Relaxed structures from a DFT study of an O vacancy near the interface of amorphous Al2O3 on amorphous InGa3Zn2O8

They can include metastable forms and reference structures, such as a clean host or a free molecule. Learned potentials proposed many of the starting structures, and made any amorphous part.

A periodic cell (Al52Ga30In10O157Zn20, charge +2), relaxed in r2SCAN:
269
Lattice="11 0 0 0 11 0 0 0 25.3497" pbc="T T T"
Ga 8.359 3.832 0.194
O 7.834 9.371 0.241
O 0.281 9.873 0.259
In 2.54 3.9 0.437
Zn 7.526 0.335 0.72
Zn 3.61 0.676 0.703
O 5.618 7.184 0.773
Ga 9.575 9.076 0.893
Ga 5.561 5.232 1.008
Ga 3.448 7.326 1.033
O 5.815 3.216 1.236
O 8.935 5.37 1.192
O 3.698 5.454 1.208
O 1.514 7.697 1.208
In 10.968 6.163 1.251
O 9.044 2.719 1.536
Zn 10.996 2.837 1.648
O 0.423 0.954 1.71
O 3.027 2.301 1.714
O 3.32 10.085 1.746
Zn 1.466 9.673 1.858
O 8.98 10.523 2.128
O 6.307 0.431 2.26
O 9.841 7.775 2.298
O 0.766 4.444 2.36
Ga 6.069 2.178 2.686
Zn 8.274 6.419 2.719
O 3.918 7.797 2.849
O 5.999 5.522 2.884
Ga 10.33 0.347 3.06
Zn 8.808 3.702 3.107
O 7.253 7.976 3.203
Ga 5.605 7.299 3.435
Ga 2.859 2.036 3.494
Ga 3.845 9.861 3.474
In 7.274 9.999 3.46
O 0.392 9.809 3.558
O 4.675 2.635 3.947
O 0.925 6.713 3.895
Ga 10.686 8.07 3.923
O 7.334 2.619 3.978
Zn 4.721 4.671 3.987
Ga 1.22 4.823 4.109
O 2.897 0.366 4.16
O 10.061 1.78 4.209
O 8.898 5.224 4.187
Zn 2.747 7.149 4.386
O 5.404 9.752 4.438
O 1.756 2.94 4.626
O 3.061 5.224 4.772
O 8.574 10.68 4.956
Ga 8.359 1.53 5.119
O 2.908 8.931 5.084
Zn 1.565 10.389 5.085
O 5.142 7.246 5.294
Ga 5.521 2.586 5.634
O 10.011 8.015 5.6
Zn 10.884 2.757 5.753
O 5.963 4.403 5.788
O 0.487 4.675 5.864
In 8.03 4.749 5.999
Ga 4.547 8.888 6.027
O 6.686 1.259 6.117
O 8.919 2.786 6.438
Zn 10.671 6.335 6.533
In 2.447 3.925 6.569
O 0.48 10.325 6.621
Zn 4.961 5.998 6.658
In 9.116 9.579 6.673
O 4.107 2.543 6.831
O 4.489 10.472 7.047
O 7.058 9.231 7.23
Ga 6.269 10.877 7.275
O 1.018 2.432 7.449
O 9.02 5.838 7.383
O 1.311 7.057 7.353
Ga 0.821 8.753 7.652
Zn 1.477 0.536 7.777
O 3.659 5.106 7.865
O 4.155 8.096 7.927
O 8.923 0.211 8.104
O 6.017 6.172 8.328
In 8.107 2.124 8.392
O 10.109 8.775 8.403
Ga 4.449 1.855 8.493
Zn 2.759 6.763 8.636
O 6.139 1.128 8.693
O 7.128 3.899 8.682
Ga 5.415 4.561 8.818
O 1.925 9.623 8.801
Ga 3.794 9.822 8.773
In 6.262 8.1 8.89
O 3.124 0.751 8.959
Zn 8.762 5.09 9.12
Ga 0.369 2.755 9.182
O 9.639 3.249 9.478
O 0.224 0.927 9.745
O 4.541 3.233 9.765
O 1.628 3.956 9.82
O 5.397 9.763 9.779
Ga 9.604 10.938 9.828
Ga 9.566 7.912 9.902
O 7.813 7.503 10.08
O 10.031 6.185 10.285
Zn 1.836 0.081 10.392
O 2.091 6.913 10.545
Zn 6.316 0.294 10.584
O 8.216 1.013 10.56
Ga 3.055 3.341 10.856
O 9.909 9.476 10.972
In 0.711 5.395 11.157
O 2.958 9.802 11.219
O 2.449 1.753 11.555
In 9.159 2.596 11.649
Zn 7.888 6.347 11.717
Ga 2.204 8.274 11.815
O 5.283 1.037 12.047
O 10.98 3.538 12.027
O 8.157 4.468 12.064
O 3.563 4.661 12.081
O 6.047 7.027 12.255
Zn 3.682 0.106 12.485
Ga 4.474 6.222 12.603
O 10.29 1.046 12.803
Ga 1.073 1.487 12.817
Ga 9.893 9.116 12.834
O 8.499 7.878 12.949
O 0.642 8.298 12.937
O 3.391 7.62 13.088
O 0.695 5.614 13.271
Ga 6.179 1.833 13.4
O 1.995 0.002 13.497
Ga 6.758 8.324 13.507
O 8.02 2.093 13.572
O 5.968 3.657 13.593
Zn 4.032 3.886 13.798
Al 0.119 4.035 13.79
Al 7.81 4.085 13.766
O 6.546 10.112 13.773
O 1.362 2.773 14.053
Al 0.775 7.05 14.226
O 9.74 10.02 14.429
O 9.506 3.991 14.535
O 4.446 5.791 14.538
Ga 9.405 0.922 14.555
O 7.544 5.644 14.69
Al 3.74 7.551 14.941
O 5.488 1.408 15.132
O 5.851 7.686 15.081
O 3.422 9.332 15.168
Al 2.063 10.479 15.163
O 2.149 6.689 15.265
O 10.409 7.277 15.283
Al 6.441 10.879 15.339
O 3.302 3.546 15.544
Al 5.954 5.844 15.522
Al 8.836 6.497 15.666
Al 1.351 2.435 15.841
O 8.052 0.389 15.897
O 10.518 1.883 15.861
O 0.706 4.244 15.867
Al 2.31 5.046 15.923
Al 10.028 8.991 15.929
O 2.325 0.978 16.045
O 0.736 9.655 16.042
O 8.365 8.217 16.071
Al 4.805 2.757 16.199
Al 9.819 3.575 16.361
O 5.835 4.204 16.408
O 5.78 9.804 16.546
Al 6.713 8.248 16.721
Al 4.127 9.35 16.824
O 8.114 2.89 16.93
O 9.035 5.193 16.875
O 4.049 7.585 16.928
O 6.754 6.401 17.128
Al 7.358 4.463 17.331
Al 8.027 1.227 17.472
O 2.59 5.262 17.62
O 4.366 2.005 17.684
O 2.949 10.212 17.674
O 1.58 2.574 17.768
Al 1.199 9.627 17.794
Al 2.748 1.047 17.935
Al 2.912 6.934 18.141
O 10.288 9.124 18.114
O 10.359 3.466 18.203
O 1.478 7.943 18.211
O 6.598 0.633 18.322
Al 1.242 4.307 18.435
O 9.427 0.819 18.478
O 6.955 8.552 18.455
O 0.974 0.232 18.587
Al 10.97 1.808 18.574
O 0.194 5.72 18.602
Al 7.334 6.842 18.922
Al 9.531 5.056 18.969
Al 10.83 7.435 18.96
O 7.588 4.794 19.056
O 9.078 6.867 19.075
Al 5.214 1.576 19.222
Al 9.542 10.251 19.349
Al 6.466 10.073 19.387
O 4.803 9.348 19.609
O 3.474 0.952 19.676
O 3.547 6.778 19.753
O 6.052 2.915 20.142
O 1.985 4.231 20.1
O 6.044 6.444 20.076
O 8.048 10.097 20.23
O 0.556 1.91 20.268
Al 1.081 0.155 20.488
Al 6.225 4.705 20.534
O 5.785 0.458 20.618
Al 4.993 7.834 20.625
O 2.197 9.744 20.584
O 9.869 4.692 20.683
O 0.272 7.497 20.676
Al 3.882 10.477 20.672
Al 3.035 5.5 20.841
O 10.532 10.331 20.776
Al 1.405 3.02 21.282
O 4.46 4.606 21.407
Al 6.652 1.807 21.492
Al 0.129 5.825 21.549
Al 1.812 8.152 21.533
O 6.331 8.6 21.588
O 1.887 6.258 21.933
O 3.681 8.185 21.874
Al 7.695 9.573 21.893
O 8.332 2.341 21.969
O 7.267 4.883 22.035
Al 8.948 4.204 22.147
O 1.106 0.4 22.286
O 2.783 2.437 22.276
O 0.522 4.002 22.404
O 4.017 10.918 22.488
Al 10.714 10.168 22.594
Al 4.22 3.392 22.68
O 9.182 9.05 22.723
O 9.857 6.023 22.774
O 7.19 0.102 22.853
O 5.703 2.447 22.857
O 0.906 8.819 23.038
Al 2.586 0.806 23.054
Al 8.534 1.36 23.459
Al 6.649 5.759 23.458
O 5.079 6.39 23.461
Al 9.315 7.463 23.548
Al 4.279 7.905 23.486
Al 5.467 10.802 23.546
O 10.034 0.471 23.876
O 9.341 3.738 23.93
Al 0.104 3.964 24.075
O 7.65 7.105 24.061
O 5.449 9.135 24.152
O 4.113 3.483 24.445
O 2.189 0.522 24.711
O 2.962 7.998 24.659
Al 5.763 2.606 24.782
O 6.695 4.568 24.833
Al 1.133 8.36 24.779
O 5.202 0.859 24.94
O 7.581 1.927 24.862
O 0.973 5.157 25.026
O 10.335 7.677 24.992
O 0.612 2.583 25.057
Al 6.634 8.185 25.075
Al 0.469 0.731 25.198

A periodic cell (Al52Ga30In10O157Zn20), relaxed in r2SCAN:
269
Lattice="11 0 0 0 11 0 0 0 25.3497" pbc="T T T"
Ga 8.353 3.866 0.189
O 7.827 9.373 0.224
O 0.269 9.881 0.266
In 2.524 3.894 0.434
Zn 7.504 0.34 0.727
Zn 3.596 0.646 0.699
O 5.598 7.179 0.732
Ga 9.558 9.09 0.893
Ga 5.544 5.248 1.026
Ga 3.439 7.329 1.049
O 8.914 5.422 1.14
O 5.775 3.217 1.227
O 3.678 5.453 1.184
In 10.946 6.18 1.235
O 1.498 7.705 1.209
O 9.014 2.759 1.532
Zn 10.959 2.839 1.637
O 0.359 0.955 1.738
O 2.979 2.27 1.692
O 3.279 10.058 1.746
Zn 1.417 9.677 1.892
O 8.941 10.545 2.114
O 6.25 0.401 2.248
O 0.732 4.453 2.311
O 9.81 7.794 2.285
Ga 6.007 2.155 2.667
Zn 8.22 6.392 2.693
O 5.965 5.55 2.892
O 3.899 7.768 2.863
Ga 10.25 0.373 3.116
Zn 8.784 3.638 3.174
O 7.238 7.958 3.211
Ga 2.801 2.008 3.479
Ga 3.809 9.802 3.478
In 7.243 9.989 3.462
Ga 5.582 7.323 3.562
O 0.335 9.826 3.579
O 4.609 2.608 3.907
O 7.277 2.583 3.936
O 0.851 6.722 3.883
Ga 10.616 8.079 3.935
Zn 4.694 4.655 3.982
Ga 1.152 4.809 4.066
O 2.884 0.33 4.151
O 9.95 1.861 4.221
O 8.81 5.221 4.181
Zn 2.691 7.113 4.388
O 5.383 9.578 4.394
O 1.664 2.907 4.575
O 2.979 5.19 4.643
O 8.604 10.712 4.888
O 2.885 8.888 5.099
Zn 1.555 10.358 5.098
Ga 8.237 1.539 5.164
O 5.097 7.125 5.386
Ga 5.413 2.505 5.616
O 9.913 8.037 5.603
O 5.899 4.31 5.737
Zn 10.732 2.787 5.798
O 0.366 4.674 5.79
O 6.55 1.126 5.996
In 7.911 4.836 6.006
Ga 4.523 8.792 6.079
O 8.723 2.831 6.487
In 2.329 3.896 6.503
Zn 10.61 6.342 6.529
O 0.444 10.38 6.618
Zn 4.848 5.754 6.748
In 9.081 9.649 6.659
O 3.98 2.5 6.766
O 4.484 10.415 7.017
O 7.048 9.221 7.169
O 0.936 2.409 7.397
O 8.993 5.793 7.412
O 1.16 7.151 7.371
Ga 6.247 10.876 7.363
Zn 1.571 0.567 7.737
O 3.313 5.184 7.71
Ga 0.749 8.843 7.697
O 8.786 0.303 8.048
O 4.154 8.067 7.988
O 6.082 6.003 8.194
Ga 4.424 2.049 8.488
In 8.045 2.272 8.53
O 10.047 8.975 8.501
O 6.114 1.273 8.637
Zn 2.653 6.75 8.602
In 6.278 7.978 8.76
O 1.954 9.679 8.758
Ga 3.839 9.836 8.773
O 3.191 0.791 8.937
Ga 0.382 2.712 9.169
Zn 8.792 5.169 9.227
O 7.224 3.985 9.429
O 9.697 3.261 9.496
O 5.549 9.805 9.613
O 0.223 0.876 9.688
O 4.488 3.362 9.746
Ga 5.641 4.933 9.678
Ga 9.589 10.914 9.725
O 1.604 3.915 9.814
O 7.819 7.424 10.027
Ga 9.558 7.952 9.963
O 10.123 6.249 10.283
Zn 1.86 0.058 10.356
O 8.237 1.027 10.54
O 2.087 6.923 10.523
Zn 6.342 0.325 10.551
Ga 3.032 3.318 10.866
O 9.873 9.515 11.007
In 0.762 5.369 11.184
O 3.029 9.771 11.176
O 2.426 1.692 11.503
In 9.176 2.623 11.654
Ga 4.592 6.224 11.683
Zn 7.93 6.351 11.771
Ga 2.272 8.243 11.831
O 5.318 1.045 12.035
O 0.022 3.515 12.065
O 3.367 4.634 12.112
O 8.281 4.506 12.163
Zn 3.68 0.145 12.438
O 6.16 6.979 12.378
O 10.288 1.038 12.817
Ga 1.065 1.509 12.792
O 3.583 7.412 12.866
Ga 9.938 9.156 12.857
O 8.594 7.871 12.982
O 0.712 8.34 12.964
O 0.619 5.662 13.277
Ga 6.197 1.878 13.385
O 1.998 0.001 13.452
Ga 6.819 8.28 13.537
O 8.041 2.127 13.597
O 6.004 3.698 13.62
Al 0.177 4.059 13.839
Zn 4.11 4.109 13.763
Al 7.861 4.095 13.825
O 6.627 10.072 13.762
O 1.385 2.764 14.037
Al 0.745 7.078 14.254
O 9.77 10.032 14.466
Ga 9.474 0.947 14.585
O 9.564 4.002 14.601
Al 3.808 7.488 14.696
O 7.541 5.612 14.785
O 4.256 5.706 14.988
O 3.442 9.275 15.049
O 5.551 1.38 15.101
O 5.813 7.624 15.067
Al 2.076 10.455 15.106
O 2.163 6.822 15.211
O 10.398 7.288 15.342
Al 6.517 10.864 15.303
O 3.341 3.437 15.517
Al 5.92 5.802 15.61
Al 8.829 6.5 15.717
Al 1.547 2.512 15.808
Al 2.586 5.154 15.841
O 8.105 0.394 15.905
O 10.596 1.901 15.898
O 0.884 4.307 15.851
O 2.366 0.943 16.011
Al 10.019 8.996 15.966
O 0.766 9.64 16.023
O 8.321 8.218 16.078
Al 4.851 2.708 16.159
Al 9.883 3.568 16.378
O 5.887 4.133 16.46
O 5.802 9.813 16.497
Al 6.646 8.219 16.728
Al 4.141 9.334 16.697
O 9.075 5.192 16.928
O 8.184 2.882 16.965
O 4.181 7.645 17.059
O 6.766 6.378 17.169
Al 7.4 4.437 17.355
Al 8.073 1.219 17.476
O 2.68 5.318 17.591
O 3.008 10.194 17.62
O 4.423 1.952 17.652
O 1.669 2.571 17.748
Al 1.258 9.626 17.75
Al 2.804 1.022 17.891
O 10.296 9.124 18.077
O 10.448 3.479 18.185
Al 2.987 6.982 18.156
O 1.519 7.963 18.23
O 6.646 0.623 18.329
Al 1.307 4.345 18.325
O 9.477 0.816 18.476
Al 0.045 1.803 18.503
O 6.962 8.553 18.454
O 1.026 0.215 18.558
O 0.236 5.741 18.581
Al 9.577 5.071 18.94
Al 7.358 6.848 18.925
Al 10.869 7.445 18.943
O 7.619 4.792 19.079
O 9.107 6.88 19.077
Al 5.246 1.565 19.204
Al 9.559 10.243 19.332
Al 6.487 10.07 19.374
O 3.511 0.941 19.654
O 4.844 9.354 19.672
O 3.561 6.802 19.796
O 6.064 2.923 20.126
O 1.991 4.246 20.057
O 6.066 6.45 20.084
O 0.584 1.896 20.226
O 8.067 10.081 20.229
Al 1.098 0.151 20.462
Al 6.249 4.71 20.518
O 5.82 0.473 20.623
O 2.22 9.75 20.589
O 9.888 4.701 20.664
O 0.296 7.503 20.668
Al 5.013 7.833 20.658
Al 3.898 10.487 20.676
Al 3.038 5.493 20.827
O 10.555 10.313 20.754
Al 1.405 3.031 21.231
O 4.467 4.6 21.392
Al 6.66 1.83 21.482
Al 0.141 5.832 21.528
Al 1.836 8.152 21.529
O 6.359 8.566 21.641
O 1.895 6.246 21.933
O 3.687 8.199 21.901
Al 7.706 9.57 21.895
O 8.34 2.339 21.97
O 7.279 4.878 22.032
Al 8.967 4.214 22.134
O 2.777 2.441 22.245
O 1.103 0.403 22.267
O 0.514 3.979 22.385
O 4.02 10.939 22.488
Al 10.727 10.168 22.578
Al 4.214 3.389 22.662
O 9.198 9.052 22.716
O 9.866 6.029 22.754
O 7.197 0.09 22.868
O 5.705 2.454 22.85
Al 2.575 0.817 23.044
O 0.92 8.825 23.037
O 5.078 6.384 23.434
Al 8.526 1.352 23.462
Al 6.648 5.756 23.452
Al 9.318 7.463 23.539
Al 4.277 7.898 23.505
Al 5.468 10.804 23.545
O 10.033 0.471 23.869
O 9.337 3.754 23.924
Al 0.103 3.955 24.06
O 7.654 7.101 24.053
O 5.437 9.142 24.162
O 4.091 3.473 24.425
O 2.169 0.522 24.701
O 2.956 7.994 24.669
Al 5.751 2.616 24.778
O 6.678 4.565 24.829
Al 1.132 8.37 24.782
O 5.187 0.864 24.935
O 7.571 1.925 24.86
O 0.963 5.154 25.007
O 10.336 7.688 24.979
O 0.592 2.576 25.055
Al 6.632 8.183 25.064
Al 0.451 0.73 25.211

A periodic cell (Al52Ga30In10O157Zn20, charge +1, net moment 1 μB), relaxed in r2SCAN:
269
Lattice="11 0 0 0 11 0 0 0 25.3497" pbc="T T T"
Ga 8.363 3.847 0.189
O 7.843 9.376 0.226
O 0.283 9.875 0.25
In 2.536 3.902 0.443
Zn 7.558 0.348 0.732
Zn 3.609 0.674 0.708
O 5.611 7.183 0.743
Ga 9.578 9.076 0.889
Ga 5.558 5.233 1.009
Ga 3.454 7.333 1.026
O 5.809 3.217 1.228
O 8.943 5.388 1.162
O 3.696 5.46 1.192
O 1.519 7.703 1.197
In 10.979 6.166 1.257
O 9.05 2.727 1.515
Zn 0.001 2.832 1.65
O 0.418 0.948 1.71
O 3.024 2.297 1.709
O 3.321 10.071 1.731
Zn 1.462 9.679 1.861
O 8.983 10.531 2.112
O 6.307 0.428 2.247
O 0.788 4.438 2.339
O 9.843 7.779 2.289
Ga 6.063 2.175 2.68
Zn 8.273 6.411 2.706
O 3.923 7.791 2.839
O 6.001 5.529 2.873
Ga 10.323 0.347 3.073
Zn 8.832 3.671 3.119
O 7.254 7.98 3.166
Ga 5.61 7.305 3.444
Ga 2.859 2.037 3.494
Ga 3.844 9.848 3.464
In 7.276 10.002 3.46
O 0.39 9.809 3.557
O 4.673 2.632 3.938
O 0.924 6.707 3.859
Ga 10.685 8.065 3.921
O 7.341 2.615 3.951
Zn 4.736 4.673 4
O 2.897 0.357 4.139
Ga 1.225 4.814 4.1
O 10.05 1.812 4.184
O 8.904 5.223 4.163
Zn 2.743 7.139 4.376
O 5.407 9.725 4.42
O 1.748 2.938 4.616
O 3.058 5.223 4.759
O 8.61 10.687 4.926
Ga 8.348 1.533 5.113
O 2.911 8.922 5.068
Zn 1.575 10.384 5.088
O 5.147 7.229 5.29
Ga 5.499 2.576 5.64
O 10.004 8.009 5.593
Zn 10.876 2.759 5.755
O 5.965 4.389 5.771
O 0.478 4.68 5.847
In 8.034 4.763 5.983
Ga 4.547 8.87 6.027
O 6.666 1.232 6.069
O 8.899 2.788 6.433
Zn 10.674 6.336 6.542
In 2.438 3.941 6.584
O 0.489 10.317 6.623
Zn 4.977 5.976 6.66
In 9.12 9.585 6.669
O 4.082 2.535 6.825
O 4.479 10.468 7.025
O 7.056 9.235 7.202
Ga 6.259 10.879 7.264
O 1.005 2.433 7.44
O 9.025 5.83 7.385
O 1.318 7.054 7.35
Ga 0.825 8.749 7.663
Zn 1.485 0.543 7.766
O 3.674 5.111 7.882
O 4.16 8.091 7.911
O 8.923 0.212 8.101
O 6.068 6.172 8.294
In 8.105 2.13 8.397
O 10.109 8.767 8.401
Ga 4.442 1.874 8.497
Zn 2.766 6.76 8.642
O 6.135 1.136 8.671
O 7.131 3.897 8.765
O 1.931 9.61 8.814
Ga 3.796 9.823 8.754
Ga 5.428 4.592 8.873
In 6.27 8.104 8.872
O 3.123 0.75 8.953
Zn 8.755 5.084 9.122
Ga 0.368 2.75 9.179
O 9.64 3.247 9.484
O 0.223 0.925 9.751
O 4.541 3.232 9.783
O 1.625 3.958 9.817
O 5.392 9.768 9.762
Ga 9.602 10.938 9.829
Ga 9.562 7.918 9.908
O 7.803 7.551 10.11
O 10.002 6.185 10.308
Zn 1.832 0.069 10.385
Zn 6.31 0.294 10.572
O 8.208 1.005 10.566
O 2.083 6.92 10.552
Ga 3.048 3.344 10.86
O 9.926 9.478 10.981
In 0.704 5.398 11.146
O 2.955 9.809 11.239
O 2.445 1.753 11.565
In 9.146 2.598 11.638
Zn 7.898 6.347 11.709
Ga 2.201 8.278 11.821
O 10.976 3.531 12.019
O 5.288 1.034 12.053
O 8.163 4.469 12.086
O 3.551 4.665 12.093
O 6.057 7.021 12.276
Zn 3.671 0.126 12.483
Ga 4.473 6.226 12.591
O 10.28 1.055 12.817
Ga 1.065 1.493 12.816
Ga 9.896 9.114 12.836
O 8.51 7.868 12.974
O 0.647 8.303 12.959
O 3.393 7.621 13.095
O 0.684 5.611 13.275
Ga 6.179 1.833 13.403
O 1.986 0.013 13.51
Ga 6.765 8.321 13.51
O 8.018 2.098 13.594
O 5.968 3.656 13.615
Zn 4.032 3.889 13.797
Al 0.103 4.03 13.766
Al 7.812 4.079 13.781
O 6.556 10.107 13.787
O 1.339 2.778 14.067
Al 0.774 7.044 14.231
O 9.74 10.019 14.436
O 4.442 5.792 14.55
Ga 9.403 0.924 14.561
O 9.513 3.996 14.552
O 7.545 5.633 14.713
Al 3.738 7.548 14.939
O 5.49 1.405 15.142
O 5.856 7.685 15.092
O 3.415 9.33 15.175
Al 2.057 10.479 15.166
O 2.146 6.684 15.272
O 10.414 7.273 15.297
Al 6.444 10.878 15.346
O 3.301 3.54 15.546
Al 5.95 5.843 15.529
Al 8.84 6.493 15.672
Al 1.345 2.434 15.85
O 8.055 0.385 15.909
O 10.515 1.88 15.883
O 0.714 4.239 15.918
Al 2.317 5.041 15.927
Al 10.028 8.989 15.925
O 2.32 0.976 16.055
O 8.368 8.213 16.085
O 0.732 9.656 16.053
Al 4.806 2.755 16.199
Al 9.828 3.578 16.371
O 5.83 4.204 16.423
O 5.779 9.804 16.553
Al 6.711 8.246 16.723
Al 4.124 9.35 16.825
O 8.116 2.893 16.938
O 9.038 5.195 16.891
O 4.05 7.586 16.934
O 6.752 6.399 17.14
Al 7.358 4.465 17.335
Al 8.029 1.23 17.477
O 2.6 5.262 17.625
O 4.366 2.002 17.686
O 2.949 10.21 17.681
O 1.581 2.567 17.782
Al 1.199 9.625 17.802
Al 2.747 1.045 17.938
Al 2.914 6.934 18.142
O 10.29 9.123 18.131
O 10.36 3.466 18.216
O 1.48 7.942 18.217
O 6.6 0.634 18.327
Al 1.237 4.309 18.42
O 9.427 0.821 18.486
O 6.955 8.552 18.46
O 0.971 0.229 18.594
Al 10.972 1.807 18.578
O 0.193 5.724 18.602
Al 7.333 6.842 18.925
Al 9.531 5.057 18.97
Al 10.829 7.436 18.965
O 7.587 4.792 19.063
O 9.076 6.867 19.087
Al 5.213 1.573 19.223
Al 6.465 10.072 19.39
Al 9.544 10.253 19.355
O 4.801 9.347 19.608
O 3.474 0.95 19.679
O 3.548 6.78 19.756
O 6.053 2.911 20.14
O 1.978 4.235 20.095
O 6.042 6.442 20.078
O 8.049 10.102 20.232
O 0.553 1.908 20.275
Al 1.08 0.156 20.492
Al 6.224 4.702 20.531
O 5.783 0.455 20.618
Al 4.993 7.833 20.625
O 2.193 9.743 20.583
O 9.871 4.691 20.684
O 0.272 7.495 20.68
Al 3.879 10.473 20.674
Al 3.033 5.498 20.836
O 10.53 10.333 20.783
Al 1.405 3.023 21.278
O 4.457 4.599 21.396
Al 6.652 1.803 21.493
Al 1.813 8.152 21.534
Al 0.132 5.822 21.552
O 6.334 8.603 21.579
O 1.892 6.259 21.932
O 3.681 8.196 21.871
Al 7.696 9.576 21.894
O 8.332 2.341 21.962
O 7.266 4.882 22.031
Al 8.946 4.204 22.143
O 1.108 0.398 22.289
O 2.783 2.438 22.271
O 0.528 4.007 22.404
O 4.015 10.92 22.487
Al 10.713 10.17 22.599
Al 4.218 3.394 22.677
O 9.181 9.051 22.722
O 7.188 0.108 22.847
O 9.855 6.023 22.772
O 5.702 2.45 22.852
O 0.907 8.819 23.035
Al 2.587 0.809 23.057
O 5.077 6.389 23.424
Al 8.535 1.368 23.459
Al 6.647 5.761 23.454
Al 9.316 7.463 23.549
Al 4.282 7.906 23.481
Al 5.465 10.807 23.546
O 10.031 0.474 23.872
O 9.341 3.729 23.919
Al 0.104 3.962 24.074
O 7.648 7.109 24.051
O 5.454 9.138 24.141
O 4.109 3.489 24.439
O 2.965 8 24.648
O 2.188 0.523 24.71
Al 5.76 2.609 24.781
O 6.694 4.571 24.826
Al 1.136 8.361 24.777
O 5.188 0.867 24.93
O 7.576 1.927 24.857
O 0.972 5.159 25.018
O 10.339 7.679 24.985
O 0.611 2.58 25.052
Al 6.64 8.193 25.071
Al 0.47 0.731 25.201
